Relaxed structures from a DFT study of a vacancy of Se beside a vacancy of Se across the layer in free-standing monolayer SnSe (puckered)

They can include metastable forms and reference structures, such as a clean host or a free molecule. Learned potentials proposed many of the starting structures, and made any amorphous part.

A slab (Se48Sn50, charge +2), relaxed in r2SCAN+rVV10:
98
Lattice="20.8404 0 0 0 22.4615 0 0 0 19" pbc="T T F"
Sn 20.57 4.71 7.826
Sn 4.186 4.47 7.95
Sn 8.307 4.492 8.004
Sn 12.386 4.516 8.04
Sn 16.477 4.609 8.019
Sn 4.183 9.027 8.046
Sn 8.304 9.053 8.024
Sn 4.197 22.333 8.023
Sn 8.345 0.004 8.097
Sn 16.751 0.157 8.125
Sn 0.09 8.999 8.059
Sn 12.378 9.074 8.104
Sn 16.524 9.124 8.14
Sn 0.01 13.502 8.135
Sn 4.149 13.498 8.106
Sn 16.752 13.509 8.139
Sn 8.304 13.551 8.137
Sn 12.521 22.456 8.092
Se 18.617 2.779 8.233
Sn 12.528 13.523 8.179
Sn 4.165 17.947 8.204
Sn 8.416 17.93 8.175
Sn 20.833 17.988 8.169
Sn 12.608 18.081 8.167
Sn 16.762 18.075 8.181
Se 6.218 2.632 8.26
Se 10.372 2.606 8.331
Se 2.124 7.136 8.261
Se 6.276 7.165 8.265
Se 14.521 7.212 8.343
Se 14.499 2.691 8.354
Se 18.986 6.902 8.357
Se 10.368 7.181 8.358
Se 14.752 11.463 8.389
Se 2.085 11.616 8.38
Se 18.768 11.634 8.4
Se 6.251 11.675 8.398
Se 10.471 11.699 8.362
Se 2.059 16.124 8.449
Se 6.285 16.104 8.393
Se 10.566 16.073 8.421
Se 14.686 16.237 8.423
Se 10.406 20.603 8.404
Se 14.668 20.662 8.417
Se 19.054 21.023 8.412
Se 18.77 16.109 8.467
Se 2.062 20.609 8.488
Se 6.231 20.563 8.45
Sn 2.122 2.337 8.877
Sn 0.318 22.415 9.594
Se 0.626 4.117 10.334
Se 3.722 0.832 10.538
Se 4.276 4.91 10.616
Se 8.229 0.421 10.745
Se 8.286 4.854 10.68
Se 12.405 4.94 10.715
Se 16.614 4.962 10.74
Se 4.168 9.329 10.732
Se 0.041 9.366 10.737
Se 8.325 9.432 10.707
Se 12.453 0.398 10.76
Se 16.661 0.627 10.792
Se 16.873 9.13 10.822
Se 12.478 9.418 10.8
Se 0 13.822 10.822
Se 4.167 13.864 10.788
Se 8.393 13.881 10.819
Se 16.686 13.871 10.815
Se 12.55 18.447 10.839
Se 16.808 18.519 10.835
Sn 6.081 2.346 10.947
Sn 18.455 2.742 10.907
Sn 2.052 6.464 10.881
Sn 6.259 6.806 10.947
Se 12.685 13.786 10.859
Se 4.219 18.254 10.885
Se 8.377 18.323 10.854
Se 0.001 18.379 10.856
Sn 10.309 2.255 11.017
Sn 14.438 2.331 11.038
Sn 10.287 6.752 11.026
Sn 14.354 6.881 11.003
Sn 18.62 6.931 11.017
Sn 10.328 11.312 11.039
Sn 2.116 11.218 11.052
Sn 6.193 11.224 11.066
Sn 18.853 11.21 11.064
Sn 14.502 11.302 11.056
Sn 2.075 15.691 11.121
Sn 6.235 15.734 11.076
Sn 10.48 15.703 11.082
Sn 18.781 15.71 11.134
Sn 14.701 15.789 11.089
Sn 6.3 20.155 11.117
Sn 10.454 20.288 11.086
Sn 14.629 20.328 11.089
Sn 18.877 20.383 11.064
Sn 2.125 20.12 11.174

A slab (Se48Sn50, charge +2, net moment 2 μB), relaxed in r2SCAN+rVV10:
98
Lattice="20.8404 0 0 0 22.4615 0 0 0 19" pbc="T T F"
Sn 4.115 22.45 7.807
Sn 8.351 0.102 7.972
Sn 8.412 4.545 8.028
Sn 4.176 13.465 8.028
Sn 4.188 17.908 7.973
Sn 20.804 17.882 7.982
Sn 8.349 18.009 7.996
Se 2.087 20.461 8.033
Sn 0.194 22.451 7.983
Sn 12.548 0.076 8.057
Sn 12.548 4.533 8.106
Sn 4.336 4.83 8.071
Sn 4.062 9.02 8.08
Sn 8.4 9.026 8.095
Sn 12.522 13.423 8.083
Sn 8.365 13.461 8.058
Sn 16.658 13.475 8.108
Sn 20.815 13.461 8.077
Sn 16.692 17.991 8.081
Sn 12.52 18.076 8.062
Sn 16.732 0.193 8.177
Se 6.232 2.78 8.173
Sn 16.784 8.929 8.166
Sn 12.593 8.953 8.162
Sn 20.82 9.017 8.165
Se 6.176 20.716 8.19
Se 10.451 2.655 8.342
Sn 16.797 4.593 8.262
Se 6.131 7.04 8.295
Se 10.449 11.485 8.33
Se 6.293 11.624 8.31
Se 18.707 16.038 8.336
Se 2.081 16.081 8.275
Se 6.298 16.073 8.288
Se 10.444 16.209 8.318
Se 10.418 20.686 8.269
Se 14.651 2.719 8.431
Se 14.715 7.005 8.445
Se 10.438 7.15 8.365
Se 2.08 11.604 8.362
Se 14.563 11.577 8.397
Se 18.726 11.62 8.419
Se 14.607 16.191 8.362
Se 14.708 20.73 8.357
Se 18.942 20.843 8.444
Se 19.038 2.693 8.526
Se 18.824 7.056 8.5
Se 2.018 7.155 8.454
Sn 0.6 3.967 8.801
Se 3.878 0.599 10.43
Sn 1.339 1.448 10.467
Se 8.226 0.46 10.639
Se 4.128 18.399 10.646
Se 12.481 0.393 10.739
Se 4.07 4.84 10.741
Se 8.276 4.854 10.72
Se 4.195 9.417 10.742
Se 0.011 13.868 10.746
Se 4.205 13.866 10.697
Se 8.4 13.861 10.728
Se 12.475 13.892 10.742
Se 0.006 18.285 10.657
Se 8.25 18.487 10.655
Se 12.508 18.485 10.727
Sn 2.046 20.191 10.732
Sn 6.12 2.407 10.831
Se 12.467 4.918 10.792
Se 8.297 9.322 10.756
Se 12.557 9.264 10.848
Se 0.003 9.419 10.839
Se 16.685 9.387 10.831
Se 16.618 13.872 10.783
Se 16.767 18.462 10.755
Se 16.679 0.547 10.855
Sn 6.199 20.328 10.878
Sn 10.382 20.332 10.948
Sn 10.348 2.246 11.007
Se 16.819 4.772 10.979
Sn 6.178 6.704 11.005
Sn 10.354 6.754 11.042
Sn 10.416 11.159 11.01
Sn 2.101 11.292 11.046
Sn 6.251 11.281 10.992
Sn 2.103 15.727 10.968
Sn 6.296 15.718 10.96
Sn 14.561 15.749 11.029
Sn 18.745 15.717 11.015
Sn 10.431 15.783 10.986
Sn 14.594 20.322 11.023
Sn 14.496 2.304 11.095
Sn 14.497 6.782 11.102
Sn 2.131 6.865 11.149
Sn 14.618 11.237 11.074
Sn 18.753 11.279 11.102
Sn 18.855 20.2 11.079
Sn 18.566 2.538 11.167
Se 0.078 4.978 11.193
Sn 18.829 6.819 11.181

A slab (Se48Sn50), relaxed in r2SCAN+rVV10:
98
Lattice="20.8404 0 0 0 22.4615 0 0 0 19" pbc="T T F"
Sn 20.616 4.584 7.916
Sn 8.277 9.06 7.947
Sn 8.385 0 8.014
Sn 12.561 0.021 8.036
Sn 4.059 4.259 7.969
Sn 8.303 4.509 7.963
Sn 12.439 4.527 7.996
Sn 16.527 4.615 8.027
Sn 0.095 8.927 8.039
Sn 4.173 9.01 7.993
Sn 12.375 9.117 7.998
Sn 0.01 13.522 8.047
Sn 4.113 13.562 8.002
Sn 8.236 13.637 8.011
Sn 4.032 18.125 8.042
Sn 4.221 22.238 7.963
Sn 16.807 0.14 8.085
Sn 16.534 9.094 8.067
Sn 12.497 13.488 8.052
Sn 16.771 13.477 8.053
Sn 8.421 17.837 8.058
Sn 12.614 18.057 8.054
Sn 16.755 18.058 8.097
Sn 20.779 18.092 8.094
Se 6.237 2.612 8.213
Se 10.394 2.633 8.243
Se 2.148 7.099 8.23
Se 6.259 7.145 8.173
Se 10.5 11.669 8.212
Se 6.423 15.986 8.242
Se 14.519 2.691 8.32
Se 18.588 2.774 8.322
Se 19.058 6.814 8.33
Se 10.345 7.202 8.253
Se 14.51 7.256 8.259
Se 14.804 11.416 8.256
Se 2.079 11.638 8.266
Se 18.803 11.63 8.306
Se 6.189 11.722 8.26
Se 10.627 15.996 8.258
Se 1.98 16.216 8.303
Se 14.699 16.221 8.282
Se 2.266 20.35 8.268
Se 6.335 20.517 8.302
Se 10.454 20.624 8.294
Se 14.666 20.648 8.322
Se 18.755 16.114 8.352
Se 19.141 21.123 8.511
Sn 2.06 2.12 9.076
Sn 20.737 0.23 10.116
Se 0.669 4.105 10.445
Se 3.875 0.655 10.545
Se 4.289 4.865 10.59
Se 8.313 4.873 10.629
Se 8.285 9.477 10.609
Se 8.297 0.409 10.661
Se 12.491 0.41 10.702
Se 16.64 0.509 10.738
Se 12.415 4.962 10.651
Se 16.521 5.035 10.691
Se 16.918 9.118 10.743
Se 0.073 9.372 10.696
Se 4.173 9.364 10.662
Se 12.467 9.443 10.674
Se 12.72 13.728 10.727
Se 8.457 13.81 10.685
Se 0.009 13.864 10.721
Se 16.701 13.866 10.718
Se 4.114 13.954 10.663
Se 4.349 18.139 10.707
Se 8.463 18.25 10.733
Se 12.552 18.413 10.717
Sn 6.264 6.789 10.842
Se 20.799 18.439 10.766
Se 16.736 18.459 10.753
Sn 6.166 2.268 10.886
Sn 10.368 2.27 10.917
Sn 2.1 6.462 10.858
Sn 10.333 6.791 10.914
Sn 14.43 6.885 10.934
Sn 2.118 11.254 10.933
Sn 6.189 11.294 10.921
Sn 14.491 11.264 10.919
Sn 10.307 11.39 10.885
Sn 10.464 15.641 10.921
Sn 14.691 15.752 10.945
Sn 6.157 15.872 10.916
Sn 1.863 20.512 10.93
Sn 14.542 2.316 10.99
Sn 18.779 2.303 10.995
Sn 18.571 6.833 10.974
Sn 18.865 11.189 10.965
Sn 18.779 15.723 11.008
Sn 2.051 15.801 10.967
Sn 6.301 20.036 10.958
Sn 10.47 20.248 10.959
Sn 14.611 20.314 10.983
Sn 18.799 20.293 11.084

A slab (Se48Sn50), relaxed in r2SCAN+rVV10:
98
Lattice="20.8404 0 0 0 22.4615 0 0 0 19" pbc="T T F"
Sn 16.63 0.047 7.925
Sn 0.033 17.994 7.925
Sn 12.441 17.998 7.938
Sn 4.074 0.096 8.016
Sn 8.301 0.102 7.983
Sn 12.501 0.069 8.001
Sn 12.543 4.511 8.015
Sn 8.291 4.565 8.032
Sn 8.319 8.947 7.995
Sn 0.006 8.982 8.04
Sn 4.112 8.963 8.012
Sn 12.561 8.981 7.984
Sn 16.697 8.982 7.971
Sn 4.167 13.492 7.982
Sn 8.304 13.455 7.951
Sn 12.473 13.493 7.985
Sn 16.684 13.529 7.964
Sn 20.834 13.513 7.967
Sn 8.289 18.042 7.978
Sn 16.618 17.972 8.007
Sn 4.133 18.06 8.027
Se 18.776 20.618 7.973
Sn 16.85 4.449 8.13
Sn 3.861 4.317 8.233
Se 6.168 7.054 8.2
Se 10.467 7.125 8.242
Se 10.346 11.535 8.181
Se 2.074 11.649 8.234
Se 6.242 11.591 8.231
Se 18.755 11.636 8.23
Se 14.578 11.683 8.21
Se 2.103 16.119 8.214
Se 14.501 16.068 8.162
Se 6.225 16.173 8.233
Se 10.357 16.167 8.207
Se 18.746 16.154 8.198
Se 14.588 20.644 8.224
Se 6.155 20.715 8.199
Se 10.398 20.682 8.208
Se 14.673 2.649 8.25
Se 6.198 2.717 8.303
Se 10.402 2.684 8.261
Sn 0.346 4.23 8.258
Se 14.631 7.088 8.272
Se 18.758 7.136 8.27
Se 2.059 20.61 8.289
Sn 20.719 0.048 8.398
Se 18.933 2.541 8.443
Se 2.063 7.099 8.391
Se 16.73 0.311 10.611
Se 8.324 0.411 10.649
Se 4.054 0.596 10.644
Sn 2.074 2.616 10.601
Se 12.532 9.437 10.641
Se 16.658 9.428 10.633
Se 12.399 13.816 10.65
Se 4.176 13.885 10.649
Se 8.315 13.878 10.609
Se 16.672 13.94 10.628
Se 20.834 13.901 10.628
Se 0.002 18.388 10.586
Se 12.461 18.385 10.597
Se 8.278 18.471 10.641
Sn 18.929 20.492 10.633
Se 12.529 0.442 10.667
Se 12.557 4.844 10.684
Se 8.36 4.987 10.7
Se 8.238 9.233 10.685
Se 4.144 9.429 10.664
Se 20.837 9.416 10.697
Se 16.587 18.258 10.664
Se 4.167 18.386 10.712
Se 16.722 4.869 10.77
Se 20.775 4.986 10.81
Sn 10.505 11.332 10.839
Sn 14.648 15.875 10.842
Sn 19.235 1.449 10.902
Sn 10.443 2.281 10.917
Sn 14.679 2.274 10.905
Se 3.912 4.664 10.861
Sn 14.657 6.718 10.944
Sn 10.512 6.772 10.912
Sn 18.712 6.84 10.947
Sn 6.406 6.956 10.856
Sn 6.23 11.241 10.901
Sn 2.072 11.31 10.906
Sn 14.605 11.319 10.878
Sn 18.747 11.292 10.897
Sn 10.385 15.733 10.873
Sn 2.081 15.762 10.879
Sn 6.248 15.766 10.889
Sn 18.763 15.806 10.871
Sn 2.061 20.22 10.917
Sn 14.593 20.182 10.893
Sn 6.216 20.327 10.874
Sn 10.407 20.298 10.874
Sn 6.243 2.289 10.955
Sn 1.991 6.78 11.075

A slab (Se48Sn50, charge +1, net moment 1 μB), relaxed in r2SCAN+rVV10:
98
Lattice="20.8404 0 0 0 22.4615 0 0 0 19" pbc="T T F"
Sn 20.605 4.628 7.942
Sn 4.229 22.254 7.912
Sn 8.387 0.007 8.031
Sn 4.125 4.334 7.975
Sn 8.319 4.517 8.008
Sn 8.29 9.055 8.026
Sn 4.123 13.527 8.05
Sn 12.547 0.021 8.087
Sn 16.762 0.153 8.136
Sn 12.426 4.534 8.069
Sn 16.501 4.652 8.137
Sn 0.082 8.941 8.101
Sn 4.172 9.006 8.054
Sn 12.364 9.126 8.121
Sn 0.006 13.506 8.103
Sn 16.753 13.486 8.131
Sn 8.231 13.637 8.129
Sn 8.388 17.89 8.115
Sn 16.75 18.048 8.141
Sn 20.781 18.03 8.082
Sn 4.039 18.123 8.069
Sn 12.603 18.067 8.127
Se 2.205 20.424 8.145
Se 6.255 2.629 8.233
Se 6.271 7.147 8.246
Sn 16.506 9.143 8.166
Sn 12.455 13.556 8.163
Se 10.4 2.628 8.303
Se 2.133 7.102 8.281
Se 2.081 11.622 8.34
Se 10.427 11.737 8.339
Se 6.321 16.092 8.312
Se 2.005 16.197 8.33
Se 6.321 20.521 8.322
Se 10.447 20.623 8.347
Se 14.532 2.7 8.382
Se 18.578 2.788 8.356
Se 19.038 6.829 8.435
Se 10.364 7.198 8.357
Se 14.483 7.269 8.368
Se 14.768 11.439 8.377
Se 18.784 11.632 8.388
Se 6.214 11.704 8.356
Se 10.595 16.024 8.365
Se 18.745 16.089 8.397
Se 14.689 16.227 8.373
Se 14.665 20.653 8.384
Se 19.136 21.143 8.492
Sn 2.111 2.173 9.008
Sn 20.738 0.31 9.985
Se 0.685 4.064 10.447
Se 3.857 0.66 10.501
Se 4.29 4.861 10.619
Se 8.279 0.405 10.683
Se 8.308 4.855 10.684
Se 12.416 4.938 10.737
Se 4.167 9.338 10.729
Se 8.29 9.457 10.699
Se 4.129 13.941 10.713
Se 12.484 0.406 10.756
Se 16.642 0.53 10.802
Se 16.532 5.023 10.818
Se 16.896 9.137 10.842
Se 0.068 9.373 10.764
Se 12.424 9.483 10.803
Se 12.689 13.776 10.84
Se 0.016 13.861 10.778
Se 8.358 13.915 10.814
Se 16.696 13.878 10.801
Se 4.19 18.332 10.77
Se 8.413 18.298 10.792
Se 12.543 18.432 10.792
Se 20.821 18.427 10.751
Se 16.775 18.491 10.797
Sn 1.991 20.366 10.796
Sn 6.144 2.269 10.906
Sn 2.088 6.436 10.904
Sn 6.264 6.778 10.919
Sn 10.347 2.263 10.979
Sn 18.698 2.373 11.014
Sn 10.319 6.76 11.017
Sn 14.414 6.867 11.039
Sn 2.121 11.242 11.013
Sn 6.178 11.258 11.02
Sn 14.462 11.324 11.04
Sn 10.292 11.367 11.01
Sn 10.431 15.717 11.033
Sn 2.061 15.788 11.006
Sn 6.171 15.844 10.973
Sn 14.694 15.773 11.043
Sn 6.284 20.131 10.993
Sn 10.454 20.278 11.021
Sn 14.611 20.32 11.05
Sn 14.501 2.325 11.054
Sn 18.568 6.883 11.084
Sn 18.865 11.202 11.052
Sn 18.789 15.726 11.064
Sn 18.826 20.326 11.088

A slab (Se48Sn50, charge +1, net moment 1 μB), relaxed in r2SCAN+rVV10:
98
Lattice="20.8404 0 0 0 22.4615 0 0 0 19" pbc="T T F"
Sn 0.167 22.286 7.754
Sn 4.063 22.448 7.846
Sn 8.316 0.118 7.996
Sn 4.217 17.881 7.977
Sn 20.811 17.865 7.953
Sn 8.348 18.01 8.015
Se 2.121 20.363 7.963
Sn 12.54 0.1 8.058
Sn 16.758 0.163 8.133
Sn 8.357 4.538 8.087
Sn 12.565 4.525 8.144
Sn 4.253 4.856 8.11
Sn 4.075 9.062 8.148
Sn 12.508 13.417 8.12
Sn 4.194 13.478 8.08
Sn 8.385 13.467 8.105
Sn 16.644 13.483 8.138
Sn 20.811 13.476 8.107
Sn 16.67 17.993 8.081
Sn 12.513 18.083 8.068
Se 6.16 2.781 8.203
Sn 12.594 8.931 8.212
Sn 16.778 8.929 8.2
Sn 8.394 9.011 8.16
Sn 20.825 9.041 8.218
Se 6.152 20.726 8.194
Sn 16.891 4.558 8.277
Se 6.124 7.052 8.344
Se 6.341 16.031 8.296
Se 18.69 16.038 8.315
Se 2.098 16.057 8.257
Se 10.443 16.222 8.33
Se 10.403 20.709 8.253
Se 14.699 20.744 8.322
Se 18.866 20.699 8.285
Se 10.431 2.669 8.35
Se 14.678 2.711 8.406
Se 10.434 7.122 8.399
Se 10.457 11.464 8.378
Se 2.083 11.621 8.396
Se 6.314 11.636 8.363
Se 14.551 11.582 8.423
Se 18.72 11.629 8.438
Se 14.576 16.178 8.359
Se 19.12 2.676 8.507
Se 14.725 6.99 8.465
Se 18.822 7.081 8.535
Se 2.045 7.217 8.526
Sn 0.766 3.821 8.948
Sn 1.031 1.18 10.256
Se 3.722 0.546 10.456
Se 0.001 18.29 10.61
Se 4.159 18.344 10.634
Se 12.486 0.406 10.733
Se 8.194 0.46 10.655
Se 4.21 13.888 10.743
Se 8.25 18.503 10.664
Se 12.504 18.515 10.722
Se 16.752 18.469 10.746
Sn 2.042 20.238 10.651
Se 16.734 0.506 10.813
Sn 5.973 2.338 10.84
Se 4.043 4.845 10.776
Se 8.257 4.835 10.773
Se 12.492 4.88 10.829
Se 8.303 9.308 10.818
Se 4.215 9.469 10.809
Se 0.003 13.896 10.765
Se 8.427 13.881 10.763
Se 12.468 13.907 10.77
Se 16.612 13.896 10.804
Se 12.561 9.244 10.889
Se -0.001 9.443 10.889
Se 16.669 9.408 10.858
Sn 18.868 20.248 10.933
Sn 6.162 20.31 10.873
Sn 10.373 20.366 10.928
Sn 10.32 2.24 11.006
Se 16.863 4.73 10.984
Sn 6.161 6.692 11.041
Sn 6.276 11.306 11.041
Sn 2.104 15.768 10.95
Sn 6.303 15.752 10.972
Sn 10.436 15.805 11
Sn 14.551 15.773 11.025
Sn 18.742 15.76 10.997
Sn 14.606 20.342 10.991
Sn 14.554 2.28 11.059
Sn 18.69 2.462 11.13
Sn 10.359 6.718 11.069
Sn 14.565 6.71 11.114
Sn 10.432 11.137 11.053
Sn 14.602 11.236 11.096
Sn 2.104 11.325 11.077
Sn 18.736 11.299 11.117
Se 0.079 5.021 11.246
Sn 18.84 6.812 11.213
Sn 2.106 6.89 11.214

A slab (Se48Sn50, charge +1, net moment 1 μB), relaxed in HSE06:
98
Lattice="20.9809 0 0 0 22.5508 0 0 0 19" pbc="T T F"
Sn 0.16 22.36 7.761
Sn 4.102 22.502 7.828
Se 2.131 20.44 7.931
Sn 8.374 0.117 8.018
Sn 20.948 17.949 7.987
Sn 4.241 17.958 8.005
Sn 8.408 18.085 8.044
Sn 12.623 0.108 8.093
Sn 8.41 4.566 8.094
Sn 4.306 4.912 8.109
Sn 4.213 13.548 8.11
Sn 8.427 13.539 8.133
Sn 12.597 13.488 8.146
Sn 20.951 13.542 8.137
Sn 16.776 18.069 8.112
Sn 12.594 18.158 8.105
Sn 16.863 0.167 8.176
Se 6.206 2.814 8.15
Sn 12.645 4.55 8.161
Sn 12.671 8.99 8.224
Sn 16.877 8.988 8.221
Sn 4.096 9.104 8.167
Sn 8.471 9.087 8.176
Sn 20.961 9.086 8.241
Sn 16.76 13.552 8.17
Se 2.105 16.129 8.232
Se 6.206 20.788 8.169
Se 10.474 20.795 8.228
Se 10.497 2.683 8.306
Sn 17 4.581 8.298
Se 6.166 7.096 8.296
Se 10.522 11.526 8.344
Se 6.347 11.7 8.326
Se 6.381 16.102 8.266
Se 18.813 16.113 8.29
Se 14.671 16.244 8.337
Se 10.514 16.286 8.31
Se 14.794 20.831 8.308
Se 18.985 20.778 8.279
Se 14.768 2.732 8.373
Se 14.808 7.039 8.42
Se 10.503 7.179 8.352
Se 14.649 11.646 8.394
Se 2.092 11.676 8.358
Se 18.846 11.684 8.401
Se 19.231 2.685 8.509
Se 18.927 7.137 8.501
Se 2.055 7.251 8.486
Sn 0.733 3.829 8.947
Sn 1.062 1.178 10.259
Se 3.749 0.546 10.427
Se 0.002 18.375 10.643
Sn 2.063 20.328 10.621
Se 8.245 0.473 10.673
Se 4.186 18.42 10.66
Se 8.313 18.571 10.694
Se 12.564 0.417 10.766
Sn 6.01 2.365 10.783
Se 4.097 4.899 10.776
Se 8.312 4.868 10.777
Se 12.561 4.924 10.841
Se 8.364 9.373 10.833
Se 4.235 9.511 10.829
Se 8.475 13.941 10.793
Se 0 13.958 10.795
Se 4.233 13.95 10.774
Se 12.551 13.966 10.795
Se 16.727 13.958 10.837
Se 16.855 18.536 10.776
Se 12.584 18.591 10.758
Sn 6.212 20.378 10.848
Se 16.828 0.528 10.852
Se 12.645 9.295 10.904
Se 16.777 9.46 10.88
Se 20.978 9.484 10.911
Sn 2.112 15.835 10.923
Sn 6.336 15.824 10.942
Sn 18.981 20.316 10.926
Sn 10.444 20.453 10.901
Sn 10.38 2.263 10.962
Sn 14.645 2.306 11.028
Se 16.966 4.764 11
Sn 6.211 6.743 10.996
Sn 10.419 6.766 11.021
Sn 10.497 11.205 11.017
Sn 2.113 11.373 11.038
Sn 6.304 11.362 11
Sn 14.65 15.838 11.002
Sn 18.869 15.831 10.97
Sn 10.503 15.865 10.977
Sn 14.697 20.427 10.972
Sn 18.774 2.517 11.134
Sn 14.622 6.781 11.066
Sn 14.702 11.293 11.065
Sn 18.862 11.352 11.079
Se 0.07 5.051 11.239
Sn 18.966 6.846 11.176
Sn 2.112 6.921 11.17

A slab (Se48Sn50, charge -1, net moment 1 μB), relaxed in r2SCAN+rVV10:
98
Lattice="20.8404 0 0 0 22.4615 0 0 0 19" pbc="T T F"
Sn 4.087 22.274 7.868
Sn 8.247 4.513 8.01
Sn 8.257 9.014 8.012
Sn 12.422 9.051 8.036
Sn 12.557 13.375 7.993
Sn 4.132 13.578 8.01
Sn 8.284 13.639 7.981
Sn 8.398 17.914 8.017
Sn 4.041 18.11 7.989
Sn 12.569 18.072 8.033
Sn 8.328 22.452 7.999
Sn 12.568 0.075 8.066
Sn 3.885 4.235 8.105
Sn 12.464 4.538 8.067
Sn 0.052 8.991 8.108
Sn 4.16 9.038 8.056
Sn 16.647 8.961 8.117
Sn 16.707 13.467 8.053
Sn 20.824 13.534 8.057
Sn 16.732 18.066 8.101
Sn 20.748 18.082 8.088
Sn 16.832 0.182 8.177
Se 6.153 2.638 8.222
Sn 16.643 4.576 8.155
Se 10.536 11.542 8.2
Se 14.696 11.484 8.247
Se 6.215 11.738 8.229
Se 6.459 15.938 8.207
Se 10.574 16.111 8.23
Se 14.678 16.229 8.242
Se 2.251 20.269 8.244
Se 6.328 20.497 8.202
Se 10.383 2.666 8.262
Se 6.194 7.116 8.256
Se 14.603 7.143 8.309
Se 10.338 7.159 8.265
Se 18.771 11.633 8.316
Se 2.066 11.661 8.287
Se 18.719 16.105 8.346
Se 1.962 16.204 8.262
Se 10.457 20.656 8.267
Se 14.698 20.72 8.336
Se 14.555 2.694 8.378
Sn 20.735 4.657 8.361
Se 18.918 6.965 8.365
Se 2.111 7.174 8.383
Se 18.753 2.764 8.475
Se 19.135 21.105 8.574
Sn 2.066 1.894 9.028
Sn 20.78 0.178 10.194
Se 3.929 0.514 10.502
Se 8.269 0.407 10.649
Se 8.513 13.769 10.644
Se 12.64 13.818 10.647
Se 4.372 18.099 10.647
Se 12.488 0.432 10.73
Se 4.116 4.832 10.713
Se 8.272 4.862 10.674
Se 12.432 4.954 10.721
Se 12.511 9.324 10.699
Se 4.204 9.469 10.706
Se 8.287 9.463 10.66
Se 16.654 13.854 10.716
Se 20.832 13.891 10.724
Se 4.127 13.96 10.665
Se 8.419 18.321 10.694
Se 12.546 18.44 10.697
Se 16.665 0.513 10.838
Se 16.636 4.941 10.812
Se 16.746 9.31 10.762
Se 0.025 9.41 10.762
Se 20.787 18.392 10.763
Se 16.708 18.454 10.756
Sn 6.118 2.239 10.876
Sn 10.345 2.271 10.921
Sn 6.171 6.706 10.911
Sn 10.336 6.786 10.927
Sn 14.576 11.158 10.925
Sn 10.363 11.341 10.868
Sn 6.254 11.369 10.899
Sn 10.496 15.659 10.881
Sn 2.06 15.828 10.927
Sn 14.629 15.76 10.9
Sn 6.204 15.874 10.874
Sn 6.267 20.098 10.855
Sn 10.444 20.273 10.926
Sn 1.894 20.434 10.915
Sn 14.563 2.34 11.04
Se 0.075 4.899 10.994
Sn 14.528 6.828 10.984
Sn 2.108 11.309 10.953
Sn 18.783 11.253 10.979
Sn 18.736 15.717 10.997
Sn 14.6 20.325 10.984
Sn 18.838 2.23 11.132
Sn 18.762 6.734 11.074
Sn 2.136 6.766 11.059
Sn 18.795 20.255 11.122

A slab (Se48Sn50, charge -2), relaxed in r2SCAN+rVV10:
98
Lattice="20.8404 0 0 0 22.4615 0 0 0 19" pbc="T T F"
Sn 16.597 4.582 7.924
Sn 12.528 13.436 7.919
Sn 16.694 13.522 7.895
Sn 8.383 17.845 7.935
Sn 12.542 17.95 7.868
Sn 16.715 22.432 7.888
Sn 12.469 0.097 7.965
Sn 12.417 4.567 7.985
Sn 20.66 4.71 8.027
Sn 0.108 8.998 8.003
Sn 8.222 9.029 8.031
Sn 12.374 9.08 7.972
Sn 16.593 9.055 7.965
Sn 0.003 13.589 7.974
Sn 4.139 13.599 8.008
Sn 8.264 13.597 7.982
Sn 20.812 18.104 7.98
Sn 4.07 18.187 8.028
Sn 16.771 18.21 7.952
Sn 8.284 0.074 8.058
Se 18.695 2.787 8.118
Se 18.934 6.998 8.145
Sn 4.16 9.046 8.09
Se 14.712 11.502 8.109
Se 10.518 16 8.136
Se 14.589 16.151 8.084
Se 14.54 20.657 8.147
Se 14.518 2.716 8.186
Sn 8.12 4.571 8.17
Se 14.564 7.212 8.17
Se 10.478 11.578 8.155
Se 2.068 11.695 8.241
Se 18.781 11.694 8.165
Se 6.408 15.949 8.202
Se 2.051 16.211 8.226
Se 18.74 16.191 8.166
Se 6.295 20.583 8.227
Se 18.737 20.594 8.159
Se 10.375 20.708 8.188
Se 10.328 2.729 8.269
Se 10.311 7.171 8.266
Se 6.19 11.713 8.268
Se 2.256 20.326 8.295
Sn 4.098 22.401 8.29
Se 6.182 7.136 8.359
Se 2.142 7.176 8.366
Se 6.044 2.673 8.506
Sn 3.566 3.891 8.719
Sn 0.109 0.244 10.059
Se 16.65 0.442 10.534
Se 16.652 13.921 10.543
Se 12.502 18.389 10.528
Se 12.496 0.453 10.626
Sn 2.214 1.991 10.631
Se 16.659 4.94 10.587
Se 12.48 4.978 10.639
Se 16.784 9.304 10.608
Se 12.54 9.382 10.624
Se 20.817 9.47 10.647
Se 8.465 13.781 10.645
Se 12.629 13.765 10.569
Se 20.803 13.951 10.631
Se 8.469 18.254 10.584
Se 16.619 18.369 10.613
Se 8.365 0.424 10.729
Sn 18.848 2.173 10.748
Se 0.108 4.786 10.676
Se 4.145 9.483 10.743
Se 8.313 9.501 10.673
Se 4.119 13.972 10.667
Sn 14.636 15.842 10.737
Se 4.363 18.175 10.692
Se 20.74 18.371 10.659
Sn 14.61 2.307 10.834
Se 8.294 4.946 10.812
Sn 18.794 6.683 10.837
Sn 14.577 6.852 10.836
Sn 14.607 11.208 10.79
Sn 18.758 11.31 10.825
Sn 10.399 11.402 10.826
Sn 10.504 15.629 10.809
Sn 18.696 15.825 10.823
Sn 10.45 20.218 10.829
Sn 14.593 20.239 10.809
Sn 18.862 20.429 10.812
Sn 10.424 2.322 10.918
Sn 10.384 6.821 10.928
Sn 2.049 11.349 10.903
Sn 6.244 11.364 10.929
Sn 2.042 15.852 10.878
Sn 6.191 15.887 10.867
Sn 6.324 20.092 10.885
Sn 1.8 20.387 10.941
Se 4.3 0.162 10.959
Sn 2.056 6.8 11.046
Sn 6.22 6.881 11.035
Sn 6.244 2.158 11.132
Se 4.172 5.049 11.093
